Relaxed point defects in Ni7PtSi8 (P-1)

Each is one defect in a periodic cell, named by the atoms that it adds and removes. Nearby atoms may have rearranged, and its site needn't be the most stable one. Unless it was free, the lattice is the bulk crystal's, which may come from another functional.

Sb in place of one Ni atom (Ni27Pt4SbSi32), relaxed in r2SCAN:
64
Lattice="-4.1587 3.8313 -6.7451 4.1483 -3.8359 -6.7494 -7.0043 -7.6241 -0.0017" pbc="T T T"
Si -3.339 -2.818 -12.66
Si -6.747 -6.664 -12.612
Si -3.768 -4.775 -10.953
Ni -2.609 -1.215 -10.996
Ni -1.358 1.152 -10.996
Ni -6.034 -4.996 -10.942
Ni -4.818 -2.646 -10.931
Si -0.343 -0.952 -10.924
Si -6.559 -6.694 -9.516
Si -3.037 0.391 -9.482
Ni -5.678 -8.822 -9.347
Si -2.223 -7.217 -9.347
Ni -4.388 -6.386 -9.323
Ni -2.182 -4.965 -9.271
Si 1.264 -3.476 -9.266
Si -6.355 -3.403 -9.3
Si -3.216 -2.855 -9.312
Ni -0.952 -2.641 -9.315
Si -4.236 -8.015 -7.692
Si -4.884 -0.388 -7.674
Pt -1.898 -8.842 -7.591
Ni -0.664 -6.456 -7.621
Sb -8.211 -6.375 -7.635
Ni 1.568 -5.024 -7.611
Ni -6.041 -4.886 -7.62
Si -3.772 -4.733 -7.634
Si -0.652 -4.198 -7.587
Si -8.27 -3.834 -7.565
Ni 2.798 -2.667 -7.602
Ni -4.824 -2.639 -7.602
Si -0.062 -1.438 -7.588
Pt -2.523 -1.162 -7.588
Pt -4.419 -6.424 -5.922
Ni -9.861 -4.919 -5.856
Ni -2.175 -4.949 -5.918
Si 1.278 -3.471 -5.917
Si -6.337 -3.412 -5.889
Si -3.243 -2.845 -5.873
Ni -0.965 -2.642 -5.852
Ni -6.357 -1.161 -5.877
Pt -5.127 1.222 -5.923
Ni -5.684 -8.836 -5.833
Si -2.101 -7.227 -5.839
Ni -8.598 -2.556 -5.794
Si -2.896 0.356 -5.671
Si -6.699 -6.735 -5.638
Ni -6.061 -4.995 -4.22
Si -3.779 -4.731 -4.194
Si -8.26 -4.192 -4.219
Si -0.703 -4.217 -4.232
Ni -4.822 -2.661 -4.207
Si -0.328 -1.032 -4.193
Si -4.09 -8.065 -4.146
Ni -2.578 -1.251 -4.139
Si -4.81 -0.432 -4.147
Ni -1.351 1.159 -4.127
Ni -5.714 -8.78 -2.557
Si -6.708 -6.674 -2.569
Ni -4.429 -6.391 -2.6
Ni -2.194 -4.97 -2.562
Si -3.232 -2.823 -2.51
Ni -0.978 -2.588 -2.542
Si -0.296 -0.926 -0.877
Si -3.69 -4.791 -0.846

Sb in place of one Pt atom (Ni28Pt3SbSi32), relaxed in r2SCAN:
64
Lattice="-4.1587 3.8313 -6.7451 4.1483 -3.8359 -6.7494 -7.0043 -7.6241 -0.0017" pbc="T T T"
Si -3.328 -2.818 -12.658
Si -6.739 -6.664 -12.627
Si -3.815 -4.865 -10.983
Ni -4.842 -2.654 -10.97
Ni -2.596 -1.209 -10.977
Ni -1.309 1.172 -10.963
Ni -6.07 -5.034 -10.938
Si -0.32 -0.933 -10.915
Si -3.225 -2.986 -9.457
Si -2.962 0.522 -9.504
Ni -5.678 -8.8 -9.357
Si -2.265 -7.227 -9.345
Si -6.714 -6.609 -9.281
Ni -4.456 -6.404 -9.304
Ni -2.171 -4.987 -9.276
Si 1.288 -3.462 -9.277
Si -6.356 -3.448 -9.271
Ni -0.934 -2.626 -9.254
Si -4.238 -8.034 -7.68
Si -5.193 -0.351 -7.682
Pt -1.9 -8.837 -7.597
Ni -8.269 -6.458 -7.617
Ni -0.653 -6.466 -7.624
Ni -6.063 -4.992 -7.61
Ni 1.584 -5.03 -7.612
Si -3.776 -4.755 -7.627
Si -8.274 -4.183 -7.58
Si -0.627 -4.215 -7.583
Ni 2.811 -2.682 -7.603
Ni -4.766 -2.645 -7.603
Sb -2.571 -1.16 -7.608
Si 0.002 -0.979 -7.591
Si -6.83 -6.61 -5.888
Pt -4.465 -6.435 -5.909
Ni -2.159 -4.975 -5.907
Ni -9.83 -4.899 -5.897
Si 1.299 -3.463 -5.909
Si -6.352 -3.436 -5.919
Ni -8.584 -2.607 -5.897
Ni -0.93 -2.64 -5.893
Ni -6.356 -1.185 -5.851
Pt -5.109 1.22 -5.894
Ni -5.688 -8.827 -5.823
Si -2.14 -7.251 -5.833
Si -3.239 -2.966 -5.73
Si -2.787 0.5 -5.673
Ni -6.106 -5.005 -4.223
Si -3.845 -4.79 -4.164
Si -0.648 -4.209 -4.233
Si -8.284 -4.149 -4.225
Ni -4.849 -2.657 -4.172
Ni -2.558 -1.23 -4.177
Si -0.304 -0.995 -4.21
Si -4.099 -8.04 -4.141
Ni -8.295 -6.431 -4.145
Si -4.758 -0.418 -4.135
Si -6.694 -6.677 -2.554
Ni -2.209 -5.017 -2.629
Ni -0.975 -2.581 -2.576
Ni -5.672 -8.749 -2.526
Ni -4.41 -6.44 -2.516
Si -3.222 -2.814 -2.527
Si -3.681 -4.833 -0.854
Si -0.274 -0.935 -0.881

Sb in place of one Si atom (Ni28Pt4SbSi31), relaxed in r2SCAN:
64
Lattice="-4.1587 3.8313 -6.7451 4.1483 -3.8359 -6.7494 -7.0043 -7.6241 -0.0017" pbc="T T T"
Si -3.326 -2.8 -12.658
Si -6.754 -6.652 -12.581
Ni -2.601 -1.202 -10.97
Ni -6.058 -5.024 -10.912
Si -3.787 -4.787 -10.941
Ni -4.811 -2.628 -10.946
Si -0.35 -0.944 -10.876
Ni -1.339 1.161 -10.931
Si -2.237 -7.22 -9.352
Si -2.917 0.401 -9.357
Ni -5.682 -8.816 -9.324
Si -6.684 -6.649 -9.28
Ni -4.438 -6.407 -9.308
Ni -2.176 -4.974 -9.28
Si 1.289 -3.464 -9.278
Si -6.308 -3.397 -9.317
Si -3.202 -2.869 -9.323
Ni -0.925 -2.628 -9.267
Si -4.236 -8.038 -7.679
Si -4.886 -0.387 -7.669
Pt -1.894 -8.837 -7.593
Ni -0.658 -6.448 -7.624
Ni -6.007 -5.003 -7.625
Ni 1.576 -5.016 -7.61
Si -3.755 -4.763 -7.629
Sb -8.376 -4.164 -7.576
Si -0.636 -4.194 -7.586
Ni -4.833 -2.664 -7.6
Ni 2.83 -2.69 -7.602
Pt -2.561 -1.209 -7.588
Si -0.17 -1.057 -7.597
Ni -1.261 1.051 -7.628
Ni -5.694 -8.833 -5.871
Si -6.798 -6.658 -5.898
Pt -4.447 -6.437 -5.908
Ni -2.164 -4.96 -5.903
Si 1.297 -3.459 -5.909
Si -6.286 -3.4 -5.867
Si -3.224 -2.86 -5.863
Ni -0.934 -2.631 -5.894
Ni -6.359 -1.157 -5.877
Pt -5.118 1.208 -5.906
Si -2.115 -7.243 -5.821
Ni -9.903 -4.95 -5.76
Ni -8.602 -2.523 -5.759
Si -2.788 0.391 -5.812
Si -0.33 -1.004 -4.257
Si -4.1 -8.055 -4.157
Ni -6.081 -5.001 -4.237
Si -3.788 -4.728 -4.199
Si -8.273 -4.174 -4.195
Si -0.643 -4.184 -4.227
Ni -4.809 -2.636 -4.189
Ni -2.566 -1.223 -4.189
Ni -1.325 1.17 -4.195
Si -4.765 -0.397 -4.14
Si -6.712 -6.667 -2.599
Ni -4.426 -6.344 -2.641
Ni -2.182 -4.964 -2.566
Ni -0.956 -2.602 -2.558
Ni 1.244 -1.19 -2.635
Si -3.206 -2.794 -2.52
Si -3.69 -4.773 -0.851
Si -0.292 -0.957 -0.883

P in place of one Ni atom (Ni27PPt4Si32), relaxed in r2SCAN:
64
Lattice="-4.1587 3.8313 -6.7451 4.1483 -3.8359 -6.7494 -7.0043 -7.6241 -0.0017" pbc="T T T"
Si -3.335 -2.814 -12.654
Si -6.769 -6.637 -12.58
Si -3.792 -4.812 -10.967
Ni -2.622 -1.205 -10.965
Ni -6.052 -4.999 -10.916
Ni -4.823 -2.647 -10.917
Si -0.379 -0.927 -10.882
Ni -1.36 1.182 -10.945
Ni -5.671 -8.819 -9.369
Si -2.225 -7.217 -9.354
Si -6.614 -6.678 -9.423
Si -2.955 0.461 -9.405
Ni -4.405 -6.398 -9.305
Ni -2.182 -4.966 -9.29
Si 1.281 -3.471 -9.288
Si -6.387 -3.415 -9.254
Si -3.213 -2.856 -9.303
Ni -0.942 -2.629 -9.287
Si -4.242 -8.036 -7.686
Si -4.868 -0.378 -7.676
Pt -1.91 -8.85 -7.595
P -7.869 -6.48 -7.607
Ni -0.66 -6.457 -7.62
Ni 1.593 -5.009 -7.618
Ni -6.06 -4.944 -7.613
Si -3.767 -4.731 -7.63
Si -8.505 -4.253 -7.574
Si -0.644 -4.204 -7.586
Ni 2.812 -2.685 -7.603
Ni -4.839 -2.647 -7.602
Si -0.06 -1.307 -7.592
Pt -2.505 -1.11 -7.593
Pt -4.416 -6.428 -5.923
Ni -2.167 -4.948 -5.892
Si 1.292 -3.472 -5.903
Si -6.375 -3.419 -5.934
Si -3.237 -2.843 -5.884
Ni -8.6 -2.608 -5.889
Ni -0.954 -2.631 -5.877
Ni -6.368 -1.17 -5.882
Pt -5.126 1.229 -5.926
Ni -5.677 -8.84 -5.825
Si -2.098 -7.233 -5.83
Si -2.829 0.43 -5.761
Si -6.725 -6.713 -5.73
Ni -9.912 -4.864 -5.743
Ni -6.075 -4.985 -4.245
Si -3.796 -4.751 -4.174
Si -8.262 -4.156 -4.234
Si -0.669 -4.195 -4.206
Ni -4.823 -2.658 -4.219
Ni -2.594 -1.235 -4.181
Si -0.363 -0.995 -4.244
Si -4.789 -0.412 -4.162
Ni -1.351 1.193 -4.191
Si -4.093 -8.038 -4.129
Ni -5.769 -8.719 -2.656
Si -6.736 -6.644 -2.605
Ni -2.197 -4.98 -2.555
Ni -4.436 -6.447 -2.517
Si -3.221 -2.812 -2.515
Ni -0.964 -2.571 -2.541
Si -0.226 -0.934 -0.872
Si -3.698 -4.818 -0.848

P in place of one Pt atom (Ni28PPt3Si32), relaxed in r2SCAN:
64
Lattice="-4.1587 3.8313 -6.7451 4.1483 -3.8359 -6.7494 -7.0043 -7.6241 -0.0017" pbc="T T T"
Si -6.735 -6.665 -12.614
Si -3.338 -2.803 -12.637
Ni -6.064 -5.032 -10.921
Si -3.794 -4.829 -10.949
Ni -4.82 -2.669 -10.916
Ni -2.567 -1.206 -10.935
Si -0.286 -0.934 -10.897
Ni -1.299 1.156 -10.93
Si -3.136 -2.859 -9.358
Ni -0.85 -2.683 -9.389
Si -2.945 0.459 -9.406
Ni -5.718 -8.82 -9.275
Si -2.253 -7.216 -9.348
Ni -4.457 -6.408 -9.3
Ni -2.16 -4.965 -9.268
Si 1.324 -3.49 -9.309
Si -6.356 -3.441 -9.254
Si -6.713 -6.642 -9.235
Si -4.239 -8.037 -7.679
Si -5.07 -0.288 -7.676
Pt -1.897 -8.836 -7.592
Ni -0.646 -6.43 -7.621
Ni -6.057 -4.997 -7.606
Ni 1.577 -5.018 -7.604
Si -3.766 -4.724 -7.626
Si -8.269 -4.184 -7.579
Si -0.63 -4.136 -7.589
Ni 2.808 -2.694 -7.603
Ni -4.686 -2.579 -7.596
Si -0.372 -1.189 -7.598
P -2.766 -0.892 -7.601
Ni -1.319 1.138 -7.624
Si -6.828 -6.652 -5.939
Pt -4.462 -6.438 -5.911
Ni -2.147 -4.959 -5.915
Ni -9.828 -4.92 -5.91
Si 1.324 -3.471 -5.878
Si -6.347 -3.434 -5.924
Ni -8.581 -2.608 -5.87
Ni -6.348 -1.181 -5.868
Ni 1.279 -1.204 -5.92
Pt -5.126 1.237 -5.861
Si -2.122 -7.238 -5.822
Si -3.161 -2.861 -5.809
Ni -0.865 -2.675 -5.793
Si -2.808 0.428 -5.769
Ni -6.097 -5.005 -4.227
Si -3.807 -4.77 -4.188
Si -8.303 -4.177 -4.206
Si -0.611 -4.241 -4.192
Ni -4.828 -2.682 -4.207
Ni -2.52 -1.237 -4.224
Si -0.265 -0.994 -4.236
Si -4.719 -0.466 -4.184
Ni -1.289 1.169 -4.192
Si -4.116 -8.056 -4.149
Si -6.698 -6.673 -2.57
Ni -2.188 -5 -2.58
Ni -0.971 -2.567 -2.605
Ni -5.682 -8.768 -2.515
Ni -4.41 -6.438 -2.531
Si -3.218 -2.795 -2.536
Si -0.287 -0.946 -0.878
Si -3.688 -4.816 -0.846

P in place of one Si atom (Ni28PPt4Si31), relaxed in r2SCAN:
64
Lattice="-4.1587 3.8313 -6.7451 4.1483 -3.8359 -6.7494 -7.0043 -7.6241 -0.0017" pbc="T T T"
Si -6.744 -6.674 -12.619
Si -3.326 -2.813 -12.643
Si -3.806 -4.824 -10.967
Ni -2.586 -1.192 -10.962
Ni -6.074 -5.043 -10.915
Ni -4.826 -2.646 -10.925
Si -0.311 -0.964 -10.929
Ni -1.297 1.159 -10.904
Si -2.252 -7.217 -9.356
Si -2.925 0.427 -9.352
Ni -5.705 -8.785 -9.313
P -6.683 -6.64 -9.283
Ni -4.484 -6.431 -9.312
Ni -2.192 -4.979 -9.287
Si 1.277 -3.451 -9.279
Si -6.382 -3.415 -9.274
Si -3.204 -2.878 -9.323
Ni -0.922 -2.616 -9.279
Si -4.226 -8.042 -7.663
Ni -8.269 -6.438 -7.678
Si -4.893 -0.394 -7.673
Pt -1.901 -8.836 -7.594
Ni -0.655 -6.45 -7.616
Ni -6.084 -5.011 -7.627
Ni 1.571 -5.016 -7.609
Si -3.784 -4.766 -7.629
Si -8.313 -4.17 -7.591
Si -0.65 -4.192 -7.586
Ni -4.84 -2.669 -7.604
Ni 2.811 -2.69 -7.604
Pt -2.547 -1.188 -7.599
Si -0.188 -1.045 -7.58
Ni -5.706 -8.822 -5.871
Si -6.831 -6.618 -5.898
Pt -4.464 -6.436 -5.903
Ni -2.175 -4.962 -5.892
Ni -9.83 -4.936 -5.889
Si 1.304 -3.451 -5.895
Si -6.365 -3.439 -5.921
Si -3.227 -2.859 -5.869
Ni -8.592 -2.61 -5.887
Ni -0.935 -2.63 -5.878
Ni -6.363 -1.178 -5.877
Pt -5.113 1.208 -5.909
Si -2.124 -7.246 -5.814
Si -2.76 0.414 -5.836
Ni -6.087 -5.002 -4.223
Si -3.809 -4.75 -4.176
Si -8.278 -4.181 -4.231
Si -0.641 -4.197 -4.22
Ni -4.825 -2.646 -4.214
Ni -2.561 -1.213 -4.192
Si -0.304 -1.005 -4.218
Ni -1.323 1.169 -4.177
Si -4.123 -8.044 -4.138
Si -4.767 -0.405 -4.145
Si -6.705 -6.679 -2.576
Ni -2.19 -4.976 -2.569
Ni -0.958 -2.595 -2.559
Ni -5.696 -8.784 -2.541
Ni -4.427 -6.421 -2.529
Si -3.217 -2.797 -2.529
Si -0.283 -0.949 -0.881
Si -3.688 -4.811 -0.849

As in place of one Ni atom (AsNi27Pt4Si32), relaxed in r2SCAN:
64
Lattice="-4.1587 3.8313 -6.7451 4.1483 -3.8359 -6.7494 -7.0043 -7.6241 -0.0017" pbc="T T T"
Si -3.333 -2.814 -12.659
Si -6.766 -6.64 -12.586
Si -3.783 -4.796 -10.96
Ni -2.617 -1.213 -10.975
Ni -1.361 1.171 -10.96
Ni -6.045 -4.996 -10.92
Ni -4.823 -2.646 -10.924
Si -0.368 -0.936 -10.895
Si -6.596 -6.686 -9.457
Ni -5.671 -8.824 -9.362
Si -2.225 -7.219 -9.354
Si -2.975 0.435 -9.426
Ni -4.401 -6.394 -9.311
Ni -2.181 -4.968 -9.285
Si 1.277 -3.476 -9.283
Si -6.382 -3.405 -9.269
Si -3.214 -2.859 -9.309
Ni -0.945 -2.639 -9.299
Si -4.242 -8.029 -7.689
Si -4.868 -0.384 -7.676
Pt -1.908 -8.846 -7.594
As -7.999 -6.456 -7.615
Ni -0.661 -6.457 -7.62
Ni 1.59 -5.013 -7.616
Ni -6.046 -4.909 -7.619
Si -3.767 -4.733 -7.631
Si -0.644 -4.203 -7.586
Si -8.429 -4.074 -7.571
Ni 2.808 -2.678 -7.603
Ni -4.835 -2.645 -7.602
Si -0.061 -1.363 -7.589
Pt -2.516 -1.148 -7.589
Pt -4.42 -6.427 -5.924
Ni -2.169 -4.95 -5.899
Si 1.289 -3.475 -5.906
Si -6.368 -3.412 -5.922
Si -3.238 -2.847 -5.878
Ni -0.956 -2.641 -5.864
Ni -6.363 -1.164 -5.88
Pt -5.121 1.227 -5.929
Ni -5.676 -8.844 -5.827
Si -2.101 -7.232 -5.833
Ni -9.901 -4.871 -5.773
Ni -8.603 -2.582 -5.848
Si -6.718 -6.727 -5.696
Si -2.848 0.4 -5.733
Ni -6.07 -4.987 -4.242
Si -3.79 -4.742 -4.183
Si -8.262 -4.172 -4.229
Si -0.675 -4.202 -4.21
Ni -4.823 -2.659 -4.214
Ni -2.588 -1.247 -4.166
Si -0.351 -1.01 -4.226
Si -4.793 -0.419 -4.16
Ni -1.354 1.18 -4.173
Si -4.094 -8.05 -4.136
Ni -5.755 -8.73 -2.626
Si -6.731 -6.649 -2.598
Ni -4.438 -6.419 -2.556
Ni -2.195 -4.973 -2.558
Si -3.222 -2.816 -2.511
Ni -0.962 -2.576 -2.536
Si -0.243 -0.926 -0.872
Si -3.696 -4.813 -0.848

As in place of one Pt atom (AsNi28Pt3Si32), relaxed in r2SCAN:
64
Lattice="-4.1587 3.8313 -6.7451 4.1483 -3.8359 -6.7494 -7.0043 -7.6241 -0.0017" pbc="T T T"
Si -6.737 -6.664 -12.617
Si -3.334 -2.808 -12.645
Si -3.8 -4.836 -10.958
Ni -2.579 -1.21 -10.95
Ni -6.064 -5.033 -10.931
Ni -4.83 -2.663 -10.936
Si -0.304 -0.937 -10.903
Ni -1.302 1.163 -10.937
Si -3.173 -2.9 -9.389
Ni -0.868 -2.669 -9.35
Si -2.951 0.482 -9.441
Ni -5.698 -8.815 -9.315
Si -2.255 -7.215 -9.342
Si -6.705 -6.63 -9.253
Ni -4.452 -6.404 -9.302
Ni -2.163 -4.966 -9.267
Si 1.316 -3.484 -9.301
Si -6.36 -3.445 -9.263
Si -4.245 -8.036 -7.678
Si -5.116 -0.324 -7.679
Pt -1.899 -8.835 -7.592
Ni -0.648 -6.437 -7.622
Ni -6.061 -4.996 -7.606
Ni 1.582 -5.022 -7.606
Si -3.771 -4.729 -7.625
Si -8.274 -4.178 -7.579
Si -0.623 -4.158 -7.588
Ni 2.809 -2.689 -7.602
Ni -4.758 -2.624 -7.599
Si -0.192 -1.113 -7.591
As -2.675 -0.989 -7.601
Ni -1.282 1.165 -7.622
Ni -5.7 -8.83 -5.87
Si -6.822 -6.638 -5.919
Pt -4.459 -6.434 -5.909
Ni -2.15 -4.957 -5.916
Ni -9.829 -4.912 -5.901
Si 1.319 -3.471 -5.885
Si -6.353 -3.435 -5.918
Ni -8.584 -2.605 -5.877
Ni -6.354 -1.182 -5.86
Pt -5.12 1.23 -5.88
Si -2.125 -7.237 -5.829
Si -3.193 -2.893 -5.786
Ni -0.877 -2.664 -5.825
Si -2.796 0.456 -5.729
Ni -6.098 -5.004 -4.222
Si -3.819 -4.772 -4.184
Si -8.291 -4.163 -4.213
Si -0.625 -4.228 -4.206
Ni -4.838 -2.673 -4.194
Ni -2.535 -1.238 -4.207
Si -0.284 -0.997 -4.225
Si -4.732 -0.449 -4.169
Ni -1.287 1.181 -4.176
Si -4.105 -8.048 -4.144
Si -6.697 -6.673 -2.564
Ni -2.2 -5.006 -2.6
Ni -0.973 -2.572 -2.587
Ni -5.679 -8.762 -2.52
Ni -4.412 -6.436 -2.527
Si -3.22 -2.802 -2.532
Si -0.279 -0.941 -0.878
Si -3.687 -4.821 -0.849

As in place of one Si atom (AsNi28Pt4Si31), relaxed in r2SCAN:
64
Lattice="-4.1587 3.8313 -6.7451 4.1483 -3.8359 -6.7494 -7.0043 -7.6241 -0.0017" pbc="T T T"
Si -3.325 -2.807 -12.654
Si -6.747 -6.665 -12.609
Si -3.802 -4.822 -10.967
Ni -2.596 -1.198 -10.971
Ni -1.33 1.16 -10.95
Ni -6.063 -5.031 -10.927
Ni -4.817 -2.64 -10.943
Si -0.323 -0.948 -10.913
Si -2.251 -7.218 -9.354
Si -2.909 0.417 -9.357
Ni -5.697 -8.806 -9.319
Si -6.703 -6.641 -9.283
Ni -4.453 -6.406 -9.303
Ni -2.19 -4.974 -9.288
Si 1.279 -3.459 -9.277
Si -6.333 -3.419 -9.304
Si -3.209 -2.871 -9.325
Ni -0.929 -2.626 -9.277
Si -4.241 -8.038 -7.678
Si -4.887 -0.389 -7.673
Pt -1.9 -8.836 -7.596
Ni -0.658 -6.448 -7.624
Ni -6.054 -4.997 -7.619
Ni 1.571 -5.022 -7.612
Si -3.778 -4.761 -7.63
As -8.317 -4.19 -7.58
Si -0.649 -4.192 -7.587
Ni -4.846 -2.668 -7.601
Ni 2.809 -2.687 -7.602
Pt -2.556 -1.197 -7.592
Si -0.187 -1.026 -7.597
Ni -1.285 1.149 -7.619
Si -6.811 -6.652 -5.892
Pt -4.458 -6.433 -5.911
Ni -2.176 -4.958 -5.896
Ni -9.856 -4.941 -5.85
Si 1.286 -3.457 -5.911
Si -6.322 -3.42 -5.885
Si -3.232 -2.86 -5.864
Ni -8.593 -2.584 -5.854
Ni -0.939 -2.63 -5.885
Ni -6.363 -1.172 -5.88
Ni 1.296 -1.202 -5.873
Pt -5.116 1.208 -5.905
Si -2.124 -7.239 -5.824
Si -2.783 0.397 -5.814
Si -4.109 -8.051 -4.156
Ni -6.091 -5.005 -4.228
Si -3.807 -4.759 -4.173
Si -8.292 -4.169 -4.205
Si -0.643 -4.192 -4.221
Ni -4.817 -2.649 -4.195
Ni -2.56 -1.22 -4.185
Si -0.308 -1.011 -4.226
Ni -1.32 1.17 -4.184
Si -4.767 -0.407 -4.142
Ni -5.712 -8.792 -2.575
Si -6.712 -6.674 -2.579
Ni -4.421 -6.412 -2.553
Ni -2.19 -4.982 -2.564
Ni -0.954 -2.599 -2.559
Si -3.207 -2.803 -2.525
Si -3.693 -4.786 -0.85
Si -0.294 -0.951 -0.884

Bi in place of one Ni atom (BiNi27Pt4Si32), relaxed in r2SCAN:
64
Lattice="-4.1587 3.8313 -6.7451 4.1483 -3.8359 -6.7494 -7.0043 -7.6241 -0.0017" pbc="T T T"
Si -7.096 -6.719 -12.666
Si -3.343 -2.838 -12.644
Ni -2.602 -1.191 -10.984
Ni -6.076 -4.97 -10.88
Ni -4.842 -2.615 -10.937
Si -0.328 -0.958 -10.905
Ni -1.362 1.169 -10.888
Si -3.762 -4.627 -10.785
Si -2.226 -7.167 -9.358
Si -6.693 -6.656 -9.289
Ni -4.442 -6.367 -9.278
Si 1.237 -3.514 -9.284
Si -6.374 -3.38 -9.271
Si -3.174 -2.8 -9.313
Ni -0.919 -2.619 -9.267
Ni 1.257 -1.233 -9.284
Si -2.931 0.384 -9.346
Ni -2.144 -4.938 -9.233
Si -8.239 -4.351 -7.89
Si -4.285 -8.021 -7.674
Ni -6.053 -5.021 -7.651
Ni 2.766 -2.68 -7.699
Ni -4.811 -2.638 -7.684
Si -4.903 -0.378 -7.67
Pt -1.943 -8.797 -7.629
Ni -0.679 -6.433 -7.605
Ni 1.563 -5.025 -7.593
Si -3.762 -4.75 -7.622
Si -0.636 -4.175 -7.56
Pt -2.558 -1.191 -7.57
Si -0.192 -1.022 -7.563
Ni -1.299 1.113 -7.63
Ni -5.695 -8.82 -5.864
Si -6.846 -6.642 -5.892
Pt -4.483 -6.424 -5.9
Ni -2.181 -4.955 -5.892
Si -5.86 -3.526 -5.915
Si 1.274 -3.446 -5.913
Si -3.226 -2.855 -5.867
Bi -8.571 -2.707 -5.855
Ni -0.935 -2.617 -5.888
Ni -6.369 -1.178 -5.89
Pt -5.142 1.202 -5.902
Ni -2.936 2.645 -5.904
Si -2.15 -7.223 -5.822
Si -2.797 0.408 -5.824
Ni -6.061 -5.026 -4.188
Si -3.788 -4.738 -4.18
Si -0.63 -4.17 -4.244
Ni -4.791 -2.615 -4.156
Ni -2.567 -1.22 -4.213
Si -0.305 -1.035 -4.238
Si -4.784 -0.39 -4.152
Ni -1.334 1.076 -4.164
Si -4.127 -8.037 -4.137
Si -8.22 -4.38 -3.877
Si -6.685 -6.713 -2.577
Ni -4.42 -6.381 -2.55
Ni -2.153 -4.946 -2.619
Ni -0.945 -2.597 -2.564
Ni 1.282 -1.208 -2.573
Si -3.19 -2.732 -2.536
Si -3.673 -4.611 -1.014
Si -0.298 -0.973 -0.911

Bi in place of one Pt atom (BiNi28Pt3Si32), relaxed in r2SCAN:
64
Lattice="-4.1587 3.8313 -6.7451 4.1483 -3.8359 -6.7494 -7.0043 -7.6241 -0.0017" pbc="T T T"
Si -3.328 -2.817 -12.658
Si -6.741 -6.66 -12.631
Si -3.819 -4.879 -10.984
Ni -4.85 -2.662 -10.98
Ni -2.595 -1.217 -10.969
Ni -1.297 1.184 -10.972
Ni -6.07 -5.035 -10.94
Si -0.321 -0.928 -10.913
Si -2.973 0.566 -9.571
Si -3.234 -3.018 -9.484
Ni -5.665 -8.803 -9.369
Si -2.268 -7.228 -9.339
Si -6.713 -6.61 -9.28
Ni -4.455 -6.401 -9.297
Ni -2.165 -4.993 -9.27
Si -6.358 -3.454 -9.274
Si 1.295 -3.471 -9.283
Ni -0.916 -2.646 -9.279
Si -4.234 -8.036 -7.681
Si -5.272 -0.355 -7.677
Pt -1.899 -8.837 -7.595
Ni -0.651 -6.465 -7.624
Ni -8.254 -6.421 -7.608
Ni -6.064 -4.995 -7.61
Ni 1.59 -5.034 -7.613
Si -3.778 -4.743 -7.626
Si -8.274 -4.168 -7.579
Si -0.619 -4.213 -7.583
Ni -4.821 -2.666 -7.603
Ni 2.811 -2.684 -7.605
Bi -2.571 -1.154 -7.617
Si 0.061 -0.982 -7.588
Si -6.829 -6.61 -5.88
Pt -4.466 -6.434 -5.915
Ni -2.155 -4.98 -5.916
Ni -9.828 -4.88 -5.89
Si 1.307 -3.47 -5.906
Si -6.357 -3.44 -5.915
Ni -0.915 -2.656 -5.872
Ni -8.587 -2.602 -5.898
Pt -5.106 1.22 -5.895
Ni -5.675 -8.833 -5.807
Si -2.143 -7.252 -5.838
Ni -6.363 -1.191 -5.838
Si -3.25 -2.993 -5.709
Si -2.778 0.545 -5.619
Ni -6.107 -5.004 -4.221
Si -3.852 -4.8 -4.165
Si -0.659 -4.224 -4.228
Si -8.276 -4.135 -4.223
Ni -4.859 -2.666 -4.162
Ni -2.559 -1.237 -4.194
Si -0.305 -0.988 -4.208
Si -4.09 -8.029 -4.143
Ni -8.279 -6.415 -4.124
Si -4.761 -0.432 -4.144
Ni -2.221 -5.027 -2.643
Ni -0.982 -2.582 -2.576
Ni -5.663 -8.731 -2.529
Si -6.687 -6.674 -2.546
Ni -4.409 -6.436 -2.515
Si -3.226 -2.813 -2.529
Si -3.684 -4.835 -0.852
Si -0.268 -0.937 -0.881

Bi in place of one Si atom (BiNi28Pt4Si31), relaxed in r2SCAN:
64
Lattice="-4.1587 3.8313 -6.7451 4.1483 -3.8359 -6.7494 -7.0043 -7.6241 -0.0017" pbc="T T T"
Si -3.333 -2.799 -12.664
Si -6.762 -6.646 -12.568
Ni -4.813 -2.626 -10.951
Ni -2.614 -1.207 -10.971
Ni -6.063 -5.021 -10.9
Si -3.786 -4.772 -10.93
Si -0.379 -0.944 -10.854
Ni -1.349 1.161 -10.921
Si -2.239 -7.226 -9.355
Si -2.926 0.391 -9.357
Ni -5.682 -8.823 -9.335
Si -6.673 -6.653 -9.282
Ni -4.431 -6.411 -9.319
Ni -2.174 -4.976 -9.28
Si 1.288 -3.469 -9.281
Si -6.294 -3.387 -9.327
Si -3.207 -2.87 -9.324
Ni -0.93 -2.635 -9.264
Si -4.242 -8.039 -7.683
Si -4.892 -0.392 -7.669
Pt -1.898 -8.84 -7.593
Ni -0.665 -6.45 -7.627
Ni -5.97 -5.012 -7.635
Ni 1.57 -5.017 -7.611
Si -3.744 -4.772 -7.631
Bi -8.412 -4.173 -7.572
Si -0.637 -4.198 -7.587
Ni -4.837 -2.67 -7.601
Ni 2.826 -2.691 -7.604
Pt -2.571 -1.22 -7.587
Si -0.162 -1.087 -7.599
Ni -1.236 0.985 -7.639
Si -6.793 -6.665 -5.904
Pt -4.443 -6.444 -5.903
Ni -2.164 -4.964 -5.909
Si 1.295 -3.463 -5.909
Si -6.262 -3.394 -5.86
Si -3.229 -2.863 -5.865
Ni -0.939 -2.637 -5.9
Ni -6.365 -1.154 -5.878
Ni 1.311 -1.215 -5.864
Pt -5.128 1.205 -5.911
Si -2.117 -7.25 -5.819
Si -2.793 0.391 -5.816
Ni -8.61 -2.487 -5.715
Ni -2.939 2.669 -5.693
Si -0.355 -1.003 -4.279
Ni -6.085 -5.001 -4.247
Si -3.785 -4.717 -4.214
Si -8.268 -4.176 -4.201
Si -0.65 -4.184 -4.231
Ni -4.81 -2.633 -4.186
Ni -2.578 -1.227 -4.194
Ni -1.329 1.167 -4.203
Si -4.102 -8.055 -4.149
Si -4.771 -0.395 -4.143
Ni -4.429 -6.305 -2.681
Ni 1.199 -1.204 -2.686
Si -6.715 -6.664 -2.61
Ni -2.185 -4.956 -2.568
Ni -0.968 -2.609 -2.559
Si -3.213 -2.792 -2.519
Si -3.697 -4.766 -0.852
Si -0.302 -0.963 -0.887
